Relaxed surfaces of In4AsP3 (P63mc)

Miller indices refer to the conventional cell with roughly a = 8.4 Å, c = 6.9 Å. A slab's termination, or an adsorbate's site, needn't be the most stable one. Unless it was free, the lattice is the bulk crystal's, which may come from another functional.

A (10-10) slab (4 As, 16 In and 12 P atoms), relaxed in r2SCAN+rVV10:
32
Lattice="6.8795 0 0 0 8.3747 0 0 0 26.4278" pbc="T T F"
As 6.129 0 6.816
P 6.113 4.187 6.964
In 3.753 0 7.715
In 3.786 4.187 7.721
In 6.769 2.102 8.277
In 6.769 6.273 8.277
P 2.507 2.106 8.396
P 2.507 6.269 8.396
P 5.966 2.093 10.739
P 5.966 6.282 10.739
In 3.405 2.13 10.829
In 3.405 6.245 10.829
In 6.825 4.187 11.906
As 2.5 0 12.046
In 6.742 0 11.972
P 2.505 4.187 12.021
P 5.945 0 14.407
As 5.94 4.187 14.382
In 3.385 0 14.522
In 3.302 4.187 14.456
In 6.845 2.058 15.599
In 6.845 6.317 15.599
P 2.526 2.094 15.689
P 2.526 6.281 15.689
P 5.947 2.081 18.032
P 5.947 6.293 18.032
In 3.329 2.085 18.151
In 3.329 6.289 18.151
In 0.346 0 18.706
In 0.314 4.187 18.713
P 2.673 0 19.464
As 2.69 4.187 19.612

A (10-10) slab (4 As, 16 In and 12 P atoms), relaxed in r2SCAN+rVV10:
32
Lattice="6.8795 0 0 0 8.3747 0 0 0 26.4711" pbc="T T F"
P 6.11 2.102 6.925
P 6.11 6.273 6.925
In 3.796 2.046 7.715
In 3.796 6.328 7.715
In 6.788 0 8.209
In 6.682 4.187 8.293
P 2.509 0 8.438
As 2.484 4.187 8.39
As 5.974 0 10.751
P 5.968 4.187 10.784
In 3.341 0 10.9
In 3.409 4.187 10.891
In 6.827 2.128 12.007
In 6.827 6.246 12.007
P 2.511 2.111 12.063
P 2.511 6.264 12.063
P 5.951 2.111 14.408
P 5.951 6.264 14.408
In 3.387 2.128 14.464
In 3.387 6.246 14.464
In 6.781 0 15.571
In 6.848 4.187 15.58
As 2.535 0 15.721
P 2.528 4.187 15.687
P 5.949 0 18.033
As 5.924 4.187 18.082
In 3.243 4.187 18.178
In 3.348 0 18.262
In 0.356 2.046 18.756
In 0.356 6.328 18.756
P 2.67 2.102 19.546
P 2.67 6.273 19.546

A (11-20) slab (6 As, 24 In and 18 P atoms), relaxed in r2SCAN+rVV10 with the first 16 atoms held:
48
Lattice="6.8795 0 0 0 14.5054 0 0 0 24.8459" pbc="T T F"
In 3.462 1.187 11.357
P 6.018 1.203 11.386
P 2.579 6.049 11.404
In 0.022 6.066 11.432
In 3.462 8.44 11.432
P 6.018 8.456 11.404
In 0.022 13.318 11.357
P 2.579 13.302 11.386
As 2.572 2.418 13.489
In 6.821 2.418 13.489
P 6.018 4.846 13.489
In 3.462 4.878 13.489
In 0.022 9.627 13.489
P 2.579 9.66 13.489
In 3.381 12.088 13.489
As 6.012 12.088 13.489
P 6.101 1.313 7.038
P 2.66 5.883 7.021
P 6.099 8.622 7.021
P 2.662 13.193 7.038
In 0.317 6.465 7.623
In 3.757 8.041 7.623
In 3.735 0.85 7.661
In 0.295 13.655 7.661
In 0.002 2.342 9.241
In 3.442 12.163 9.241
P 2.578 2.413 9.286
As 6.012 4.828 9.279
In 3.359 4.856 9.254
In 6.799 9.649 9.254
As 2.573 9.677 9.279
P 6.018 12.093 9.286
P 6.01 1.204 15.599
In 6.867 6.019 15.626
P 2.57 6.068 15.571
P 6.01 8.438 15.571
In 3.427 8.486 15.626
P 2.57 13.302 15.599
In 3.433 1.21 15.688
In 6.872 13.295 15.688
In 0.282 2.774 17.219
In 3.688 4.478 17.205
In 0.248 10.028 17.205
In 3.722 11.731 17.219
P 2.645 2.301 17.856
As 6.102 5.014 17.95
As 2.663 9.492 17.95
P 6.085 12.204 17.856

A (21-30) slab (8 As, 32 In and 24 P atoms), relaxed in r2SCAN+rVV10:
64
Lattice="6.8795 0 0 0 22.1574 0 0 0 24.4077" pbc="T T F"
P 6.04 8.793 6.999
P 6.035 19.876 6.974
As 2.601 17.192 7.425
P 2.589 6.224 7.516
In 3.694 8.447 7.736
In 3.696 19.509 7.73
In 0.226 6.807 8.053
In 0.193 17.884 8.056
As 6.08 12.79 8.185
P 6.056 1.686 8.263
In 6.762 21.469 8.844
In 6.748 10.348 8.912
In 3.736 1.348 8.997
P 2.479 10.276 9.019
In 3.694 12.487 9.036
P 2.48 21.328 9.023
P 5.96 5.513 9.909
In 3.388 5.6 9.855
In 3.38 16.628 9.887
P 5.959 16.579 9.929
In 6.718 3.069 10.286
In 6.801 14.169 10.295
As 2.487 3.168 10.352
P 2.502 14.261 10.374
P 5.937 9.492 11.225
As 5.941 20.572 11.227
In 3.36 9.454 11.324
In 3.292 20.553 11.372
In 6.815 7.124 11.709
P 2.506 7.091 11.76
In 6.82 18.138 11.755
P 2.512 18.154 11.778
P 5.946 2.405 12.648
P 5.952 13.5 12.629
In 3.375 2.372 12.699
In 3.38 13.515 12.652
In 6.731 11.101 13.036
In 6.8 0.042 13.084
P 2.497 0.004 13.182
As 2.501 11.082 13.181
P 5.941 17.392 14.033
As 5.927 6.328 14.055
In 3.279 6.427 14.121
In 3.362 17.484 14.112
P 2.52 3.983 14.499
In 6.82 15.025 14.521
P 2.519 15.074 14.479
In 6.828 3.896 14.552
In 0.296 8.148 15.411
P 5.92 10.325 15.384
In 0.255 19.166 15.371
P 5.919 21.378 15.389
In 3.308 21.305 15.495
In 3.323 10.185 15.564
P 2.617 7.81 16.145
As 2.64 18.864 16.222
In 3.665 2.689 16.355
In 3.633 13.769 16.351
In 0.254 1.049 16.672
In 0.257 12.145 16.678
P 6.029 3.272 16.891
As 6.041 14.462 16.983
P 2.601 0.703 17.409
P 2.596 11.778 17.434

A (20-23) slab (12 As, 48 In and 36 P atoms), relaxed in r2SCAN+rVV10 with the first 32 atoms held:
96
Lattice="8.3747 0 0 4.1873 25.7435 0 0 0 24.6502" pbc="T T F"
In 4.187 21.216 11.046
In 2.056 8.369 11.126
In 6.319 8.369 11.126
In 8.375 21.296 11.091
P 4.187 12.828 11.331
As 8.375 12.815 11.332
P 6.29 25.686 11.34
P 10.459 25.686 11.34
In 8.375 1.398 11.369
In 6.244 14.331 11.426
In 10.506 14.331 11.426
In 4.187 1.404 11.46
P 2.084 5.876 11.657
P 6.29 5.876 11.657
P 4.187 18.735 11.666
As 8.375 18.74 11.655
In 4.187 5.279 12.985
In 8.375 5.359 13.029
In 6.244 18.176 13.064
In 10.506 18.176 13.064
P 2.084 9.749 13.278
P 6.29 9.749 13.278
In 4.187 11.204 13.308
As 4.187 22.622 13.27
P 8.375 22.634 13.269
In 8.375 11.211 13.399
In 6.319 24.137 13.364
In 10.431 24.137 13.364
P 4.187 2.798 13.604
As 8.375 2.804 13.593
P 6.272 15.683 13.595
P 10.478 15.683 13.595
P 2.034 5.956 7.245
As 4.21 18.802 7.171
P 8.361 18.833 7.246
P 6.313 5.927 7.266
As 4.245 24.611 7.5
In 4.883 1.235 7.649
P 2.074 11.81 7.565
P 6.295 11.805 7.558
P 8.381 24.604 7.601
In 7.694 1.316 7.664
In 2.777 14.177 7.71
In 5.591 14.171 7.702
In 4.181 7.061 7.946
In 8.353 7.187 8.033
In 10.444 20.016 7.981
In 6.314 20.065 8.026
In 4.187 11.476 9.012
In 8.37 11.549 8.984
In 10.476 24.297 9.067
In 6.329 24.431 9.059
In 8.371 17.377 9.345
As 4.137 3.041 9.402
P 8.365 3.042 9.412
In 6.296 4.549 9.437
In 2.021 4.582 9.398
P 6.28 15.918 9.421
P 10.472 15.929 9.426
In 4.194 17.412 9.444
As 4.187 8.952 9.744
P 8.373 9.013 9.769
P 10.466 21.821 9.755
P 6.286 21.887 9.766
In 4.188 15.217 15.048
In 8.375 15.286 14.997
In 2.131 2.268 15.083
In 6.242 2.413 15.06
P 8.375 6.641 15.182
P 10.461 19.513 15.185
As 4.184 6.828 15.26
P 6.276 19.702 15.255
In 8.467 21.081 15.343
In 1.952 8.239 15.376
In 6.419 8.237 15.378
In 4.084 21.053 15.412
P 8.372 12.765 15.455
P 10.431 25.634 15.463
P 6.285 25.404 15.65
As 4.186 12.544 15.656
In 4.048 24.436 16.416
In 1.922 11.546 16.495
In 6.448 11.546 16.499
In 8.483 24.426 16.494
In 8.385 4.661 16.743
In 6.265 17.67 16.742
In 4.179 4.729 16.787
In 10.483 17.573 16.778
P 4.216 16.351 17.35
P 2.108 3.426 17.377
P 6.269 3.464 17.394
As 8.343 16.286 17.464
P 7.256 9.433 17.561
P 9.491 9.434 17.56
As 9.33 22.264 17.649
P 11.702 22.332 17.56
